Relaxed structures from a DFT study of As on Ga's site at the inversion domain boundary of the type IDB* on (10-10) in GaN (P63mc)

They can include metastable forms and reference structures, such as a clean host or a free molecule. Learned potentials proposed many of the starting structures, and made any amorphous part.

A guest at one site (AsGa143N144), relaxed in r2SCAN:
288
Lattice="9.551 0 0 0 10.3685 0 0 0 33.1744" pbc="T T T"
N 0 3.198 0.879
N 3.183 3.198 0.879
N 6.367 3.196 0.882
Ga -0.001 5.153 0.873
Ga 3.184 5.153 0.873
Ga 6.367 5.151 0.872
N 0 8.382 0.87
N 3.184 8.382 0.87
N 6.367 8.384 0.862
Ga 0.001 10.334 0.882
Ga 3.183 10.334 0.882
Ga 6.367 10.336 0.885
N 1.592 0.605 1.807
N 4.772 0.607 1.806
N 7.963 0.607 1.806
Ga 1.592 2.555 1.793
Ga 4.773 2.557 1.796
Ga 7.961 2.557 1.796
N 1.592 5.79 1.787
N 4.778 5.789 1.789
N 7.957 5.789 1.789
Ga 1.592 7.746 1.79
Ga 4.78 7.744 1.783
Ga 7.955 7.744 1.783
N 1.592 3.194 3.637
N 4.774 3.198 3.642
N 7.96 3.198 3.642
Ga 1.592 5.151 3.625
Ga 4.778 5.156 3.631
Ga 7.956 5.156 3.631
N 1.592 8.389 3.625
N 4.782 8.386 3.612
N 7.952 8.386 3.612
Ga 4.769 10.335 3.649
Ga 7.966 10.335 3.649
Ga 1.592 10.34 3.654
Ga 6.367 2.547 4.543
Ga 0 2.563 4.544
Ga 3.184 2.563 4.544
N 0 5.783 4.526
N 3.183 5.783 4.526
Ga 3.192 7.726 4.518
Ga 9.543 7.726 4.518
Ga 6.367 7.752 4.544
N 0.007 0.615 4.593
N 3.176 0.615 4.593
N 6.367 0.604 4.556
N 6.367 5.795 4.55
N 3.259 8.313 6.331
N 9.476 8.313 6.331
N 6.367 3.203 6.38
N 0.025 3.325 6.407
N 3.158 3.325 6.408
Ga 6.367 5.149 6.393
Ga 0.022 5.281 6.411
Ga 3.161 5.281 6.411
N 6.367 8.405 6.388
Ga 3.188 10.251 6.421
Ga 6.367 10.345 6.406
Ga 9.547 10.251 6.421
As 1.592 2.469 7.093
N 4.758 0.617 7.277
N 7.977 0.617 7.277
Ga 4.772 2.593 7.278
Ga 7.962 2.593 7.278
N 4.795 5.768 7.292
N 7.94 5.768 7.292
N 1.592 5.891 7.283
Ga 4.797 7.742 7.274
Ga 7.938 7.742 7.274
Ga 1.592 8.03 7.353
N 1.592 10.12 7.484
N 1.592 2.591 9.045
Ga 1.592 0.541 9.198
Ga 4.772 0.652 9.228
Ga 7.962 0.652 9.228
N 4.781 2.637 9.212
N 7.954 2.637 9.212
Ga 4.773 5.836 9.232
Ga 7.961 5.836 9.232
Ga 1.592 5.865 9.203
N 4.774 7.818 9.228
N 7.961 7.818 9.228
N 1.592 7.791 9.311
N 3.196 0.027 10.14
N 6.367 0.023 10.11
N 9.539 0.027 10.14
Ga 0.004 3.255 10.057
Ga 3.179 3.255 10.057
Ga 6.367 3.269 10.103
N 0.01 5.188 10.102
N 3.174 5.188 10.102
N 6.367 5.209 10.12
Ga 3.188 8.444 10.129
Ga 6.367 8.444 10.105
Ga 9.546 8.444 10.129
N 0.015 2.624 11.91
N 3.169 2.624 11.91
N 6.367 2.62 11.941
Ga 0.003 5.851 11.946
Ga 3.18 5.851 11.946
Ga 0 0.672 11.963
Ga 3.183 0.672 11.963
Ga 6.367 0.67 11.955
Ga 6.367 5.86 11.959
N 3.192 7.8 11.971
N 6.367 7.81 11.956
N 9.543 7.8 11.971
Ga 4.769 3.259 12.847
Ga 7.966 3.259 12.847
N 1.592 0.027 12.874
N 4.778 0.032 12.873
N 7.957 0.032 12.873
Ga 1.592 3.262 12.853
N 1.592 5.213 12.865
N 4.773 5.211 12.863
N 7.962 5.211 12.863
Ga 1.592 8.438 12.871
Ga 4.778 8.444 12.876
Ga 7.957 8.444 12.876
Ga 1.592 0.668 14.709
Ga 4.776 0.67 14.709
Ga 7.958 0.67 14.709
N 1.592 2.622 14.694
N 4.771 2.624 14.691
N 7.963 2.624 14.691
Ga 1.592 5.854 14.705
Ga 4.774 5.853 14.704
Ga 7.961 5.853 14.704
N 1.592 7.806 14.713
N 4.778 7.806 14.714
N 7.957 7.806 14.714
N -0.001 0.031 15.627
N 3.184 0.031 15.627
N 6.367 0.032 15.628
Ga 0.001 3.262 15.617
Ga 3.183 3.262 15.617
Ga 6.367 3.262 15.611
N 0.001 5.214 15.623
N 3.183 5.214 15.623
N 6.367 5.214 15.62
Ga 0 8.445 15.627
Ga 3.184 8.445 15.627
Ga 6.367 8.446 15.63
Ga 0 0.67 17.464
Ga 3.184 0.67 17.464
Ga 6.367 0.671 17.464
N 0 2.624 17.457
N 3.183 2.624 17.457
N 6.367 2.625 17.453
Ga 0 5.854 17.462
Ga 3.184 5.854 17.462
Ga 6.367 5.854 17.46
N 0 7.808 17.466
N 3.184 7.808 17.466
N 6.367 7.807 17.467
N 1.592 0.033 18.382
N 4.776 0.033 18.383
N 7.959 0.033 18.383
Ga 1.592 3.264 18.376
Ga 4.776 3.264 18.375
Ga 7.959 3.264 18.375
N 1.592 5.216 18.38
N 4.776 5.216 18.38
N 7.959 5.216 18.38
Ga 1.592 8.448 18.382
Ga 4.775 8.448 18.382
Ga 7.959 8.448 18.382
Ga 1.592 0.671 20.222
Ga 4.776 0.671 20.222
Ga 7.959 0.671 20.222
N 1.592 2.625 20.217
N 4.776 2.625 20.216
N 7.959 2.625 20.216
Ga 1.592 5.855 20.221
Ga 4.776 5.855 20.22
Ga 7.959 5.855 20.22
N 1.592 7.809 20.221
N 4.775 7.809 20.221
N 7.959 7.809 20.221
N 0 0.035 21.139
N 3.184 0.035 21.139
N 6.367 0.035 21.139
Ga 0 3.269 21.128
Ga 3.184 3.269 21.128
Ga 6.367 3.269 21.128
N 0 5.219 21.138
N 3.184 5.219 21.138
N 6.367 5.219 21.138
Ga 0 8.453 21.131
Ga 3.184 8.453 21.131
Ga 6.367 8.453 21.131
Ga 0 0.673 22.986
Ga 3.184 0.673 22.986
Ga 6.367 0.673 22.986
N 0 2.618 22.97
N 3.184 2.618 22.97
N 6.367 2.618 22.97
Ga 0 5.857 22.985
Ga 3.184 5.857 22.985
Ga 6.367 5.857 22.985
N 0 7.802 22.973
N 3.184 7.802 22.973
N 6.367 7.802 22.973
N 1.592 0.046 23.869
N 4.776 0.046 23.868
N 7.959 0.046 23.868
Ga 1.592 3.248 23.858
Ga 4.776 3.248 23.858
Ga 7.959 3.248 23.858
N 1.592 5.229 23.867
N 4.776 5.229 23.867
N 7.959 5.229 23.867
Ga 1.592 8.433 23.859
Ga 4.776 8.433 23.859
Ga 7.959 8.433 23.859
N 1.592 3.183 25.805
N 4.776 3.183 25.805
N 7.959 3.183 25.805
Ga 1.592 5.164 25.813
Ga 4.776 5.164 25.813
Ga 7.959 5.164 25.813
N 1.592 8.368 25.806
N 4.775 8.368 25.806
N 7.959 8.368 25.806
Ga 1.592 10.349 25.815
Ga 4.776 10.349 25.815
Ga 7.959 10.349 25.815
N 0 0.611 26.703
N 3.184 0.611 26.703
N 6.367 0.611 26.703
Ga 0 2.555 26.688
Ga 3.184 2.555 26.688
Ga 6.367 2.555 26.688
N 0 5.795 26.7
N 3.184 5.795 26.7
N 6.367 5.795 26.7
Ga 0 7.74 26.686
Ga 3.184 7.74 26.686
Ga 6.367 7.74 26.686
N 0 3.194 28.536
N 3.184 3.194 28.536
N 6.367 3.194 28.536
Ga 0 5.144 28.542
Ga 3.184 5.144 28.542
Ga 6.367 5.144 28.542
N 0 8.378 28.533
N 3.183 8.378 28.533
N 6.367 8.378 28.534
Ga 0 10.328 28.545
Ga 3.184 10.328 28.545
Ga 6.367 10.328 28.545
Ga 4.775 7.742 29.449
Ga 7.96 7.742 29.449
N 1.592 0.603 29.457
N 4.776 0.603 29.458
N 7.959 0.603 29.458
Ga 1.592 2.558 29.453
Ga 4.776 2.558 29.453
Ga 7.959 2.558 29.453
N 1.592 5.787 29.453
N 4.775 5.787 29.452
N 7.959 5.787 29.452
Ga 1.592 7.742 29.45
N 1.592 3.196 31.294
N 4.776 3.195 31.295
N 7.959 3.195 31.295
Ga 1.592 5.149 31.292
Ga 4.775 5.149 31.292
Ga 7.959 5.149 31.292
N 1.592 8.38 31.29
N 4.775 8.381 31.288
N 7.96 8.381 31.288
Ga 1.592 10.333 31.297
Ga 4.776 10.333 31.298
Ga 7.959 10.333 31.298
N 0 0.605 32.217
N 3.183 0.605 32.217
N 6.367 0.605 32.219
Ga 0 2.558 32.213
Ga 3.184 2.558 32.213
Ga 6.367 2.558 32.214
N 0 5.789 32.208
N 3.184 5.789 32.208
N 6.367 5.788 32.208
Ga 0 7.743 32.207
Ga 3.184 7.743 32.207
Ga 6.367 7.743 32.204

A guest at one site (AsGa143N144), relaxed in r2SCAN:
288
Lattice="9.551 0 0 0 10.3685 0 0 0 33.1744" pbc="T T T"
N 6.366 3.207 0.84
N 3.185 3.205 0.851
N 9.547 3.205 0.851
Ga 3.184 5.158 0.858
Ga 6.366 5.159 0.856
Ga 9.549 5.158 0.858
N 3.183 8.389 0.865
N 6.366 8.388 0.866
N 9.55 8.389 0.865
Ga 3.184 10.341 0.859
Ga 6.366 10.34 0.859
Ga 9.549 10.341 0.859
N 1.591 0.615 1.774
N 4.776 0.611 1.778
N 7.957 0.611 1.778
Ga 1.591 2.569 1.758
Ga 4.783 2.566 1.758
Ga 7.95 2.566 1.758
N 1.591 5.798 1.775
N 4.775 5.799 1.776
N 7.957 5.799 1.776
Ga 1.591 7.749 1.78
Ga 4.774 7.75 1.783
Ga 7.959 7.75 1.783
N 1.591 3.213 3.594
N 4.789 3.21 3.587
N 7.944 3.21 3.587
Ga 1.591 5.17 3.615
Ga 4.776 5.164 3.614
Ga 7.956 5.164 3.614
N 1.591 8.391 3.62
N 4.776 8.391 3.626
N 7.957 8.391 3.626
Ga 1.591 10.34 3.609
Ga 4.78 10.342 3.618
Ga 7.953 10.342 3.618
N 0.002 0.609 4.526
N 3.18 0.609 4.526
N 6.366 0.616 4.541
Ga 3.194 2.55 4.466
Ga 6.366 2.569 4.528
Ga 9.539 2.55 4.466
N 3.184 5.812 4.53
N 6.366 5.796 4.537
N 9.548 5.812 4.53
Ga 6.366 7.746 4.54
Ga 0.001 7.767 4.545
Ga 3.18 7.767 4.545
N 3.236 3.192 6.28
N 9.496 3.192 6.28
Ga 0.005 0.037 6.39
Ga 3.176 0.037 6.39
N 6.366 3.219 6.377
Ga 3.192 5.162 6.365
Ga 6.366 5.164 6.387
Ga 9.541 5.162 6.365
N 0.013 8.448 6.394
N 3.169 8.448 6.394
N 6.366 8.395 6.383
Ga 6.366 10.339 6.387
N 1.591 5.796 7.245
N 4.779 0.604 7.276
N 7.954 0.604 7.276
N 1.591 0.811 7.289
Ga 4.787 2.577 7.273
Ga 7.945 2.577 7.273
N 4.768 5.788 7.264
N 7.965 5.788 7.264
Ga 1.591 7.769 7.276
Ga 4.766 7.777 7.277
Ga 7.966 7.777 7.277
As 1.591 2.808 7.374
Ga 4.772 0.646 9.231
Ga 7.961 0.646 9.231
N 4.764 2.629 9.225
N 7.969 2.629 9.225
Ga 1.591 5.811 9.214
Ga 4.773 5.822 9.221
Ga 7.96 5.822 9.221
N 1.591 7.799 9.222
N 4.779 7.8 9.219
N 7.953 7.8 9.219
Ga 1.591 0.631 9.306
N 1.591 2.465 9.635
N 6.366 0.016 10.113
Ga 6.366 3.249 10.112
N -0.001 5.185 10.112
N 3.183 5.185 10.112
N 6.366 5.193 10.109
Ga 3.19 8.413 10.113
Ga 6.366 8.438 10.105
Ga 9.543 8.413 10.113
N 3.207 10.342 10.122
N 9.526 10.342 10.122
Ga 3.199 3.236 10.197
Ga 9.534 3.236 10.197
N 6.366 7.797 11.949
Ga 3.187 0.663 11.965
Ga 6.366 0.66 11.964
Ga 9.546 0.663 11.965
N 3.223 2.607 12.04
N 6.366 2.611 11.961
N 9.509 2.607 12.04
Ga -0.001 5.836 11.964
Ga 3.182 5.836 11.964
Ga 6.366 5.848 11.956
N 3.184 7.784 11.959
N 9.549 7.784 11.959
N 1.591 0.015 12.87
N 4.778 0.013 12.878
N 7.954 0.013 12.878
Ga 1.591 3.233 12.889
Ga 4.798 3.251 12.914
Ga 7.935 3.251 12.914
N 1.591 5.192 12.873
N 4.781 5.206 12.877
N 7.952 5.206 12.877
Ga 1.591 8.429 12.87
Ga 4.776 8.43 12.873
Ga 7.957 8.43 12.873
Ga 1.591 0.657 14.712
Ga 4.777 0.658 14.717
Ga 7.956 0.658 14.717
N 1.591 2.609 14.733
N 4.787 2.61 14.746
N 7.946 2.61 14.746
Ga 1.591 5.84 14.711
Ga 4.776 5.846 14.716
Ga 7.957 5.846 14.716
N 1.591 7.794 14.711
N 4.776 7.797 14.714
N 7.957 7.797 14.714
N -0.001 0.019 15.631
N 3.183 0.019 15.631
N 6.366 0.018 15.637
Ga 3.184 3.25 15.639
Ga 9.549 3.25 15.639
N 3.183 5.204 15.63
N 6.366 5.207 15.637
N 9.549 5.204 15.63
Ga -0.001 8.435 15.628
Ga 3.182 8.435 15.628
Ga 6.366 8.436 15.632
Ga 6.366 3.253 15.661
Ga -0.001 0.662 17.468
Ga 3.182 0.662 17.468
Ga 6.366 0.661 17.473
N 3.183 2.615 17.478
N 6.366 2.614 17.492
N 9.55 2.615 17.478
Ga -0.001 5.846 17.467
Ga 3.182 5.846 17.467
Ga 6.366 5.848 17.472
N 3.183 7.799 17.468
N 6.366 7.8 17.471
N 9.55 7.799 17.468
N 1.591 0.024 18.386
N 4.773 0.024 18.388
N 7.959 0.024 18.388
Ga 1.591 3.256 18.388
Ga 4.772 3.256 18.394
Ga 7.96 3.256 18.394
N 1.591 5.209 18.386
N 4.774 5.209 18.388
N 7.959 5.209 18.388
Ga 1.591 8.44 18.383
Ga 4.774 8.441 18.384
Ga 7.959 8.441 18.384
Ga 1.591 0.665 20.224
Ga 4.774 0.665 20.225
Ga 7.959 0.665 20.225
N 1.591 2.619 20.227
N 4.773 2.619 20.231
N 7.959 2.619 20.231
Ga 1.591 5.85 20.223
Ga 4.774 5.85 20.225
Ga 7.959 5.85 20.225
N 1.591 7.803 20.223
N 4.774 7.804 20.224
N 7.958 7.804 20.224
N 0 0.029 21.141
N 3.182 0.029 21.141
N 6.366 0.029 21.141
Ga 0 3.265 21.135
Ga 3.182 3.265 21.135
Ga 6.366 3.264 21.135
N 0 5.214 21.141
N 3.182 5.214 21.141
N 6.366 5.214 21.14
Ga -0.001 8.449 21.131
Ga 3.182 8.449 21.131
Ga 6.366 8.449 21.131
Ga -0.001 0.67 22.985
Ga 3.182 0.67 22.985
Ga 6.366 0.671 22.985
N -0.001 2.614 22.976
N 3.182 2.614 22.976
N 6.366 2.615 22.976
Ga -0.001 5.855 22.985
Ga 3.182 5.855 22.985
Ga 6.366 5.855 22.985
N -0.001 7.799 22.973
N 3.183 7.799 22.973
N 6.366 7.799 22.973
N 1.591 0.043 23.865
N 4.774 0.043 23.865
N 7.958 0.043 23.865
Ga 1.591 3.247 23.858
Ga 4.774 3.247 23.857
Ga 7.958 3.247 23.857
N 1.591 5.228 23.865
N 4.774 5.228 23.865
N 7.958 5.228 23.865
Ga 1.591 8.431 23.857
Ga 4.774 8.431 23.857
Ga 7.958 8.431 23.857
N 1.591 3.185 25.803
N 4.774 3.184 25.803
N 7.958 3.184 25.803
Ga 1.591 5.165 25.809
Ga 4.774 5.165 25.809
Ga 7.958 5.165 25.809
N 1.591 8.368 25.803
N 4.774 8.368 25.803
N 7.958 8.368 25.803
Ga 1.591 10.349 25.809
Ga 4.774 10.349 25.809
Ga 7.958 10.349 25.809
N 3.183 0.612 26.695
N 6.366 0.612 26.694
N 9.55 0.612 26.695
Ga -0.001 2.556 26.679
Ga 3.182 2.556 26.679
Ga 6.366 2.556 26.679
N 3.183 5.797 26.694
N 6.366 5.797 26.694
N 9.55 5.797 26.694
Ga 3.183 7.741 26.681
Ga 6.366 7.741 26.681
Ga 9.55 7.741 26.681
N 0 3.197 28.525
N 3.182 3.197 28.525
N 6.366 3.197 28.525
Ga -0.001 5.146 28.533
Ga 3.183 5.146 28.533
Ga 6.366 5.146 28.533
N -0.001 8.381 28.529
N 3.183 8.381 28.529
N 6.366 8.381 28.528
Ga -0.001 10.33 28.533
Ga 3.182 10.33 28.533
Ga 6.366 10.33 28.533
N 1.591 0.607 29.444
N 4.775 0.607 29.443
N 7.958 0.607 29.443
Ga 1.591 2.561 29.438
Ga 4.774 2.561 29.436
Ga 7.959 2.561 29.436
N 1.591 5.791 29.444
N 4.774 5.792 29.443
N 7.958 5.792 29.443
Ga 1.591 7.745 29.443
Ga 4.775 7.745 29.443
Ga 7.958 7.745 29.443
N 1.591 3.201 31.277
N 4.774 3.201 31.274
N 7.959 3.201 31.274
Ga 1.591 5.154 31.281
Ga 4.774 5.154 31.279
Ga 7.958 5.154 31.279
N 1.591 8.385 31.284
N 4.775 8.385 31.283
N 7.958 8.385 31.283
Ga 1.591 10.337 31.281
Ga 4.774 10.337 31.28
Ga 7.958 10.337 31.28
N 3.183 0.61 32.197
N 6.366 0.609 32.196
N 9.549 0.61 32.197
Ga 3.183 2.563 32.189
Ga 6.366 2.562 32.184
Ga 9.549 2.563 32.189
N 3.183 5.795 32.197
N 6.366 5.796 32.195
N 9.55 5.795 32.197
Ga 3.183 7.748 32.2
Ga 6.366 7.748 32.2
Ga 9.55 7.748 32.2

A guest at one site (AsGa143N144), relaxed in r2SCAN:
288
Lattice="9.551 0 0 0 10.3685 0 0 0 33.1744" pbc="T T T"
N 0.001 3.191 0.869
N 3.185 3.187 0.864
N 6.368 3.187 0.864
Ga 0.001 5.147 0.868
Ga 3.19 5.142 0.856
Ga 6.363 5.142 0.856
N 0.001 8.371 0.869
N 3.188 8.376 0.871
N 6.366 8.376 0.872
Ga 0.001 10.322 0.871
Ga 3.184 10.326 0.877
Ga 6.369 10.326 0.877
N 1.585 0.592 1.802
N 4.777 0.597 1.795
N 7.968 0.592 1.802
Ga 1.593 2.546 1.782
Ga 7.96 2.546 1.782
Ga 4.777 2.552 1.784
N 1.606 5.785 1.763
N 4.777 5.78 1.785
N 7.947 5.785 1.763
Ga 1.596 7.736 1.787
Ga 4.777 7.732 1.792
Ga 7.958 7.736 1.787
N 1.614 3.174 3.613
N 4.777 3.191 3.619
N 7.939 3.174 3.613
Ga 1.615 5.121 3.594
Ga 4.777 5.15 3.629
Ga 7.939 5.121 3.594
N 1.583 8.385 3.631
N 4.777 8.368 3.636
N 7.97 8.385 3.631
Ga 1.591 10.335 3.642
Ga 4.777 10.318 3.631
Ga 7.962 10.335 3.642
N 0.001 5.69 4.419
N 3.186 0.589 4.549
N 6.367 0.589 4.549
Ga 3.192 2.54 4.534
Ga 6.361 2.54 4.534
N 3.182 5.785 4.549
N 6.371 5.785 4.548
Ga 0.001 7.639 4.494
Ga 3.174 7.734 4.547
Ga 6.379 7.734 4.547
N 0.001 0.688 4.604
Ga 0.001 2.66 4.561
N 3.21 3.187 6.364
N 6.343 3.187 6.364
N 0.001 3.331 6.371
Ga 3.219 5.125 6.396
Ga 6.335 5.125 6.396
Ga 0.001 5.382 6.388
N 0.001 7.565 6.371
N 3.165 8.398 6.395
N 6.388 8.398 6.395
As 0.001 10.313 6.404
Ga 3.169 10.342 6.394
Ga 6.384 10.342 6.394
N 1.542 0.725 7.228
N 8.011 0.725 7.228
N 4.777 0.576 7.282
Ga 4.777 2.559 7.27
Ga 1.574 2.736 7.273
Ga 7.979 2.736 7.273
N 4.777 5.798 7.283
Ga 1.625 7.639 7.286
Ga 7.929 7.639 7.286
Ga 4.777 7.775 7.274
N 1.685 5.636 7.367
N 7.869 5.636 7.367
Ga 1.582 0.709 9.216
Ga 4.777 0.659 9.229
Ga 7.971 0.709 9.216
N 4.777 2.638 9.218
N 1.595 2.672 9.223
N 7.959 2.672 9.223
Ga 4.777 5.856 9.231
N 1.595 7.809 9.227
N 4.777 7.84 9.221
N 7.959 7.809 9.227
Ga 1.609 5.815 9.268
Ga 7.944 5.815 9.268
N 0.001 0.042 10.092
N 3.168 0.04 10.093
N 6.385 0.04 10.093
Ga 0.001 3.286 10.121
Ga 3.196 3.28 10.111
Ga 6.358 3.28 10.111
N 0.001 5.22 10.149
Ga 0.001 8.451 10.085
Ga 3.177 8.456 10.098
Ga 6.376 8.456 10.098
N 3.207 5.218 10.153
N 6.346 5.218 10.153
Ga 0.001 0.683 11.95
Ga 3.181 0.687 11.948
Ga 6.373 0.687 11.948
N 0.001 7.83 11.947
N 0.001 2.632 11.957
N 3.186 2.635 11.953
N 6.368 2.635 11.953
Ga 0.001 5.88 11.975
Ga 3.192 5.875 11.978
Ga 6.361 5.875 11.978
N 3.186 7.827 11.951
N 6.367 7.827 11.951
N 1.592 0.044 12.863
N 4.777 0.046 12.856
N 7.961 0.044 12.863
Ga 1.594 3.275 12.87
Ga 4.777 3.274 12.873
Ga 7.959 3.275 12.87
N 1.594 5.23 12.88
N 4.777 5.227 12.893
N 7.959 5.23 12.88
Ga 1.593 8.459 12.866
Ga 4.777 8.46 12.867
Ga 7.961 8.459 12.866
Ga 1.593 0.684 14.704
Ga 4.777 0.683 14.702
Ga 7.961 0.684 14.704
N 1.593 2.636 14.709
N 4.777 2.635 14.71
N 7.96 2.636 14.709
Ga 1.594 5.868 14.717
Ga 4.777 5.869 14.723
Ga 7.96 5.868 14.717
N 1.593 7.821 14.707
N 4.777 7.822 14.709
N 7.961 7.821 14.707
N 0.001 0.044 15.622
N 3.185 0.044 15.621
N 6.368 0.044 15.621
Ga 0.001 3.274 15.627
Ga 3.185 3.274 15.628
Ga 6.368 3.274 15.628
N 0.001 5.227 15.631
N 3.184 5.227 15.634
N 6.369 5.227 15.634
Ga 0.001 8.459 15.625
Ga 3.184 8.459 15.625
Ga 6.369 8.459 15.625
Ga 0.001 0.681 17.462
Ga 3.185 0.681 17.462
Ga 6.368 0.681 17.462
N 0.001 2.634 17.464
N 3.185 2.634 17.465
N 6.369 2.634 17.465
Ga 0.001 5.866 17.468
Ga 3.184 5.866 17.47
Ga 6.369 5.866 17.47
N 0.001 7.819 17.464
N 3.185 7.819 17.464
N 6.369 7.819 17.464
N 1.593 0.042 18.38
N 4.777 0.042 18.38
N 7.96 0.042 18.38
Ga 1.593 3.273 18.382
Ga 4.777 3.273 18.382
Ga 7.96 3.273 18.382
N 1.592 5.226 18.385
N 4.777 5.226 18.385
N 7.961 5.226 18.385
Ga 1.593 8.458 18.381
Ga 4.777 8.458 18.381
Ga 7.961 8.458 18.381
Ga 1.593 0.678 20.221
Ga 4.777 0.678 20.221
Ga 7.96 0.678 20.221
N 1.593 2.632 20.22
N 4.777 2.632 20.22
N 7.96 2.632 20.22
Ga 1.593 5.862 20.224
Ga 4.777 5.863 20.224
Ga 7.961 5.863 20.224
N 1.593 7.817 20.22
N 4.777 7.817 20.219
N 7.96 7.817 20.219
N 0.001 0.041 21.137
N 3.185 0.041 21.137
N 6.368 0.041 21.137
Ga 0.001 3.275 21.131
Ga 3.185 3.275 21.131
Ga 6.369 3.275 21.131
N 0.001 5.225 21.14
N 3.185 5.225 21.139
N 6.369 5.225 21.139
Ga 0.001 8.46 21.131
Ga 3.185 8.46 21.13
Ga 6.369 8.46 21.13
Ga 0.001 0.677 22.985
Ga 3.185 0.677 22.985
Ga 6.369 0.677 22.985
N 0.001 2.622 22.97
N 3.185 2.622 22.97
N 6.369 2.622 22.97
Ga 0.001 5.862 22.986
Ga 3.185 5.862 22.986
Ga 6.369 5.862 22.986
N 0.001 7.807 22.971
N 3.185 7.807 22.971
N 6.369 7.807 22.971
N 1.593 0.049 23.866
N 4.777 0.049 23.866
N 7.96 0.049 23.866
Ga 1.593 3.251 23.857
Ga 4.777 3.251 23.857
Ga 7.96 3.251 23.857
N 1.593 5.233 23.866
N 4.777 5.233 23.866
N 7.96 5.233 23.866
Ga 1.593 8.436 23.858
Ga 4.777 8.436 23.858
Ga 7.96 8.436 23.858
N 1.593 3.183 25.803
N 4.777 3.183 25.803
N 7.96 3.183 25.803
Ga 1.593 5.165 25.811
Ga 4.777 5.165 25.811
Ga 7.961 5.165 25.811
N 1.593 8.368 25.803
N 4.777 8.368 25.803
N 7.96 8.368 25.803
Ga 1.593 10.349 25.813
Ga 4.777 10.349 25.813
Ga 7.96 10.349 25.813
N 0.001 0.61 26.7
N 3.185 0.61 26.7
N 6.368 0.61 26.7
Ga 0.001 2.555 26.683
Ga 3.185 2.555 26.683
Ga 6.369 2.555 26.683
N 0.001 5.795 26.698
N 3.184 5.795 26.697
N 6.369 5.795 26.697
Ga 0.001 7.739 26.684
Ga 3.185 7.739 26.684
Ga 6.369 7.739 26.684
N 0.001 3.191 28.53
N 3.184 3.191 28.53
N 6.369 3.191 28.53
Ga 0.001 5.141 28.538
Ga 3.184 5.141 28.536
Ga 6.369 5.141 28.536
N 0.001 8.376 28.532
N 3.185 8.376 28.531
N 6.369 8.376 28.531
Ga 0.001 10.325 28.541
Ga 3.185 10.325 28.541
Ga 6.368 10.326 28.541
Ga 1.593 2.554 29.447
Ga 4.777 2.554 29.445
Ga 7.961 2.554 29.447
N 1.593 5.784 29.447
N 4.777 5.785 29.443
N 7.96 5.784 29.447
Ga 1.593 7.739 29.448
Ga 4.777 7.739 29.447
Ga 7.96 7.739 29.448
N 1.593 0.6 29.453
N 4.777 0.599 29.454
N 7.96 0.6 29.453
N 1.593 3.19 31.286
N 4.777 3.189 31.284
N 7.96 3.19 31.286
Ga 1.593 5.144 31.286
Ga 4.777 5.143 31.279
Ga 7.96 5.144 31.286
N 1.593 8.375 31.289
N 4.777 8.376 31.288
N 7.96 8.375 31.289
Ga 1.593 10.327 31.291
Ga 4.777 10.328 31.293
Ga 7.961 10.327 31.291
N 0.001 0.599 32.211
N 3.183 0.597 32.213
N 6.37 0.597 32.213
Ga 0.001 2.553 32.205
Ga 3.185 2.551 32.202
Ga 6.368 2.551 32.202
N 0.001 5.781 32.201
N 3.188 5.783 32.195
N 6.365 5.783 32.195
Ga 0.001 7.734 32.205
Ga 3.186 7.736 32.206
Ga 6.367 7.736 32.206
